Relaxed structures: Fm-3m RbF(100) on Pbca PdS2(001)

2 cells of RbF(100) on 1 of PdS2(001), with [010] along [100]; the film is strained by −0.5% and −1.9% in the plane and +0.8% along its normal. The learned potential PET-MAD placed the film on the substrate, for up to three pairs of terminations. DFT then relaxed up to 6 Å on each side of the interface, with the rest of the substrate held and the rest of the film rigid, and the same atoms of each slab alone.

The interface (14 F, 12 Pd, 14 Rb and 24 S atoms), relaxed in r2SCAN+rVV10:
64
Lattice="5.4799 0 0 0 5.5589 0 0 0 53.76" pbc="T T F"
S 3.313 2.149 6.939
S 4.91 4.926 6.939
Pd 5.473 2.764 7.589
Pd 2.749 5.544 7.585
S 0.579 0.596 8.172
S 2.164 3.379 8.171
S 3.317 0.614 10.681
S 4.904 3.392 10.682
Pd 0 0 11.289
Pd 2.74 2.779 11.289
S 0.574 2.168 11.905
S 2.166 4.947 11.905
S 3.314 2.168 14.443
S 4.906 4.947 14.443
Pd 2.74 0 15.06
Pd 0 2.779 15.06
S 0.574 0.612 15.677
S 2.166 3.391 15.677
S 3.314 0.612 18.214
S 4.906 3.391 18.214
Pd 0 0 18.831
Pd 2.74 2.779 18.831
S 0.574 2.168 19.448
S 2.166 4.947 19.448
S 3.314 2.168 21.986
S 4.906 4.947 21.986
Pd 2.742 0.002 22.608
Pd 5.478 2.781 22.607
S 0.576 0.616 23.224
S 2.163 3.395 23.223
S 3.305 0.639 25.726
S 4.889 3.423 25.732
Pd 0.002 0.027 26.324
Pd 2.717 2.807 26.322
S 0.564 2.186 26.956
S 2.162 4.968 26.984
Rb 4.31 3.804 29.799
F 4.318 1.02 29.934
F 1.564 3.807 29.918
Rb 1.583 1.028 29.997
F 1.57 1.024 32.741
Rb 4.31 1.022 32.7
Rb 1.566 3.804 32.698
F 4.305 3.802 32.653
Rb 1.563 1.022 35.508
F 4.303 1.022 35.508
F 1.563 3.801 35.508
Rb 4.303 3.801 35.508
F 1.563 1.022 38.323
Rb 4.303 1.022 38.323
Rb 1.563 3.801 38.323
F 4.303 3.801 38.323
Rb 1.563 1.022 41.138
F 4.303 1.022 41.138
F 1.563 3.801 41.138
Rb 4.303 3.801 41.138
Rb 4.31 1.03 43.949
Rb 1.57 3.809 43.949
F 1.566 1.027 43.982
F 4.306 3.807 43.982
F 4.3 1.021 46.717
F 1.56 3.801 46.717
Rb 1.561 1.023 46.775
Rb 4.301 3.802 46.775

The strained slab of Fm-3m RbF(100) alone (14 F and 14 Rb atoms), relaxed in r2SCAN+rVV10:
28
Lattice="5.4799 0 0 0 5.5589 0 0 0 30.24" pbc="T T F"
Rb 1.55 1.02 6.667
F 4.289 1.02 6.725
F 1.549 3.799 6.725
Rb 4.29 3.8 6.667
F 1.549 1.02 9.466
Rb 4.291 1.02 9.497
Rb 1.551 3.799 9.497
F 4.289 3.8 9.466
Rb 1.552 1.019 12.306
F 4.292 1.019 12.306
F 1.552 3.799 12.306
Rb 4.292 3.799 12.306
F 1.552 1.019 15.121
Rb 4.292 1.019 15.121
Rb 1.552 3.799 15.121
F 4.292 3.799 15.121
Rb 1.552 1.019 17.936
F 4.292 1.019 17.936
F 1.552 3.799 17.936
Rb 4.292 3.799 17.936
Rb 4.299 1.027 20.747
Rb 1.559 3.806 20.747
F 1.555 1.024 20.78
F 4.295 3.804 20.78
F 4.289 1.019 23.515
F 1.549 3.798 23.515
Rb 1.55 1.02 23.573
Rb 4.29 3.799 23.573
